Relaxed structures: Pm-3m Cu3Au(100) on Pm-3n Nb3Pt(100)

2 cells of Cu3Au(100) on 1 of Nb3Pt(100), with [01-1] along [010]; the film is strained by −2.1% and −2.1% in the plane and +2.6% along its normal. The learned potential PET-MAD placed the film on the substrate, for up to three pairs of terminations. DFT then relaxed up to 6 Å on each side of the interface, with the rest of the substrate held and the rest of the film rigid, and the same atoms of each slab alone.

The interface (8 Au, 24 Cu, 15 Nb and 5 Pt atoms), relaxed in r2SCAN+rVV10:
52
Lattice="5.1591 0 0 0 5.1591 0 0 0 40.32" pbc="T T F"
Nb 5.145 2.563 6.838
Pt 5.155 5.148 7.936
Nb 2.571 1.307 8.046
Nb 2.576 3.851 8.04
Nb 0.001 2.571 9.264
Nb 1.292 5.154 10.501
Nb 3.872 5.157 10.506
Pt 2.583 2.578 10.559
Nb 0.005 2.58 11.854
Pt 0 0 13.103
Nb 2.58 1.29 13.103
Nb 2.58 3.869 13.103
Nb 0.002 2.59 14.487
Nb 1.296 0.012 15.645
Nb 3.865 0.012 15.644
Pt 2.581 2.591 15.672
Nb 5.158 2.581 17.2
Nb 2.579 3.928 18.139
Pt 5.158 5.148 18.118
Nb 2.579 1.347 18.17
Cu 1.216 2.679 20.085
Cu 3.93 2.681 20.092
Cu 1.306 0.098 20.273
Cu 3.851 0.1 20.274
Cu 5.154 1.381 22.131
Au 2.574 1.458 22.09
Au 5.157 3.938 22.117
Cu 2.578 4.007 22.102
Cu 1.29 0.116 24.001
Cu 3.86 0.115 24
Cu 1.296 2.695 24.021
Cu 3.856 2.695 24.021
Au 2.576 1.401 25.912
Cu 5.155 1.401 25.912
Cu 2.576 3.981 25.912
Au 5.155 3.981 25.912
Cu 1.286 0.111 27.823
Cu 3.865 0.111 27.823
Cu 1.286 2.691 27.823
Cu 3.865 2.691 27.823
Au 2.577 1.401 29.712
Cu 5.157 1.401 29.722
Cu 2.578 3.98 29.722
Au 5.156 3.98 29.712
Cu 1.287 0.113 31.617
Cu 3.871 0.114 31.617
Cu 1.291 2.693 31.617
Cu 3.867 2.692 31.617
Cu 0 1.4 33.393
Cu 2.579 3.98 33.393
Au 2.579 1.4 33.535
Au 5.158 3.979 33.535

The strained slab of Pm-3m Cu3Au(100) alone (8 Au and 24 Cu atoms), relaxed in r2SCAN+rVV10:
32
Lattice="5.1591 0 0 0 5.1591 0 0 0 26.88" pbc="T T F"
Cu 1.28 0.194 6.818
Cu 3.859 0.194 6.818
Cu 1.28 2.774 6.818
Cu 3.859 2.774 6.818
Au 2.569 1.484 8.665
Cu 5.149 1.484 8.654
Cu 2.569 4.064 8.654
Au 5.149 4.064 8.665
Cu 1.279 0.195 10.564
Cu 3.859 0.195 10.564
Cu 1.279 2.774 10.564
Cu 3.858 2.775 10.564
Au 2.569 1.485 12.463
Cu 5.149 1.485 12.463
Cu 2.569 4.064 12.463
Au 5.149 4.064 12.463
Cu 1.279 0.195 14.374
Cu 3.859 0.195 14.374
Cu 1.279 2.775 14.374
Cu 3.859 2.775 14.374
Au 2.57 1.484 16.263
Cu 5.151 1.484 16.273
Cu 2.571 4.064 16.273
Au 5.15 4.064 16.263
Cu 1.281 0.196 18.168
Cu 3.864 0.197 18.168
Cu 1.284 2.777 18.168
Cu 3.86 2.776 18.168
Cu 5.153 1.484 19.944
Cu 2.573 4.063 19.944
Au 2.572 1.483 20.086
Au 5.152 4.063 20.086

The interface (8 Au, 24 Cu, 15 Nb and 5 Pt atoms), relaxed in r2SCAN+rVV10:
52
Lattice="5.1591 0 0 0 5.1591 0 0 0 40.32" pbc="T T F"
Nb 5.145 2.563 6.785
Pt 5.155 5.148 7.883
Nb 2.571 1.307 7.992
Nb 2.576 3.851 7.986
Nb 0.001 2.571 9.211
Nb 1.292 5.154 10.448
Pt 2.583 2.578 10.506
Nb 3.872 5.157 10.453
Nb 0.005 2.58 11.8
Pt 0 0 13.049
Nb 2.58 1.29 13.049
Nb 2.58 3.869 13.049
Nb 0.011 2.58 14.424
Nb 1.287 0.002 15.597
Nb 3.857 0.002 15.586
Pt 2.594 2.582 15.629
Nb 0.037 2.58 17.099
Pt 5.101 0 18.033
Nb 2.563 1.295 18.13
Nb 2.563 3.871 18.129
Au 4.214 2.586 20.061
Au 1.387 0.005 20.381
Cu 3.96 0.006 20.392
Cu 1.568 2.585 20.366
Cu 0.126 1.33 22.22
Cu 2.753 1.317 22.201
Cu 0.126 3.842 22.22
Cu 2.753 3.855 22.201
Au 1.427 0.007 24.102
Cu 4.004 0.007 24.104
Cu 1.425 2.586 24.108
Au 3.994 2.586 24.135
Cu 0.123 1.297 26.018
Cu 2.702 1.297 26.018
Cu 0.123 3.876 26.018
Cu 2.702 3.876 26.018
Au 1.413 0.007 27.93
Cu 3.992 0.007 27.93
Cu 1.413 2.587 27.93
Au 3.992 2.587 27.93
Cu 0.119 1.293 29.828
Cu 2.702 1.296 29.828
Cu 0.122 3.876 29.828
Cu 2.699 3.873 29.828
Au 1.415 0.007 31.732
Cu 3.993 0.006 31.743
Cu 1.413 2.586 31.743
Au 3.995 2.586 31.732
Cu 0.125 1.295 33.598
Cu 2.705 1.295 33.598
Cu 0.125 3.874 33.598
Cu 2.705 3.875 33.598

The strained slab of Pm-3m Cu3Au(100) alone (8 Au and 24 Cu atoms), relaxed in r2SCAN+rVV10:
32
Lattice="5.1591 0 0 0 5.1591 0 0 0 26.88" pbc="T T F"
Au 1.375 0.013 6.805
Au 3.954 2.592 6.805
Cu 3.954 0.013 6.922
Cu 1.375 2.592 6.922
Cu 0.085 1.303 8.701
Cu 2.664 1.303 8.701
Cu 0.085 3.883 8.701
Cu 2.664 3.882 8.701
Au 1.374 0.013 10.608
Cu 3.954 0.013 10.59
Cu 1.374 2.593 10.59
Au 3.954 2.593 10.608
Cu 0.084 1.304 12.506
Cu 2.664 1.304 12.506
Cu 0.084 3.883 12.506
Cu 2.664 3.883 12.506
Au 1.374 0.014 14.417
Cu 3.953 0.014 14.417
Cu 1.374 2.593 14.417
Au 3.953 2.593 14.417
Cu 0.081 1.3 16.316
Cu 2.663 1.303 16.316
Cu 0.083 3.882 16.316
Cu 2.66 3.879 16.316
Au 1.376 0.013 18.22
Cu 3.954 0.013 18.23
Cu 1.375 2.592 18.23
Au 3.956 2.593 18.22
Cu 0.086 1.302 20.085
Cu 2.666 1.302 20.085
Cu 0.086 3.881 20.085
Cu 2.666 3.882 20.085

The interface (8 Au, 24 Cu, 15 Nb and 5 Pt atoms), relaxed in r2SCAN+rVV10:
52
Lattice="5.1591 0 0 0 5.1591 0 0 0 40.32" pbc="T T F"
Nb 1.264 0.015 7.097
Nb 3.894 0.017 7.099
Pt 2.569 2.593 7.149
Nb 5.152 2.59 8.099
Pt 5.157 0.004 9.581
Nb 2.575 1.294 9.576
Nb 2.574 3.88 9.575
Nb 5.155 2.582 10.761
Nb 1.29 0 12.108
Nb 3.869 0 12.108
Pt 2.58 2.58 12.108
Nb 5.154 2.583 13.326
Pt 0.019 0.001 14.688
Nb 2.562 1.284 14.703
Nb 2.56 3.879 14.708
Nb 5.135 2.58 15.834
Pt 2.491 2.579 17.192
Nb 3.911 0 17.302
Nb 1.302 0.003 17.485
Nb 4.982 2.583 18.278
Cu 2.803 1.282 19.605
Cu 2.783 3.875 19.6
Cu 0.33 1.164 20.136
Cu 0.307 4.043 20.119
Au 4.081 2.599 21.735
Cu 1.549 2.596 21.812
Au 1.813 0.012 21.866
Cu 4.32 0.019 22.021
Cu 0.408 1.325 23.745
Cu 0.407 3.866 23.745
Cu 2.982 1.33 23.776
Cu 2.983 3.86 23.778
Au 1.701 0.015 25.665
Cu 4.281 0.015 25.665
Cu 1.701 2.595 25.665
Au 4.281 2.595 25.665
Cu 0.411 1.305 27.576
Cu 2.991 1.305 27.576
Cu 0.411 3.885 27.576
Cu 2.991 3.885 27.576
Au 1.703 0.015 29.465
Cu 4.283 0.015 29.475
Cu 1.703 2.595 29.475
Au 4.282 2.594 29.465
Cu 0.417 1.307 31.371
Cu 2.992 1.306 31.371
Cu 0.413 3.886 31.371
Cu 2.996 3.887 31.371
Cu 4.285 0.014 33.147
Cu 1.705 2.594 33.147
Au 1.704 0.014 33.289
Au 4.284 2.594 33.289
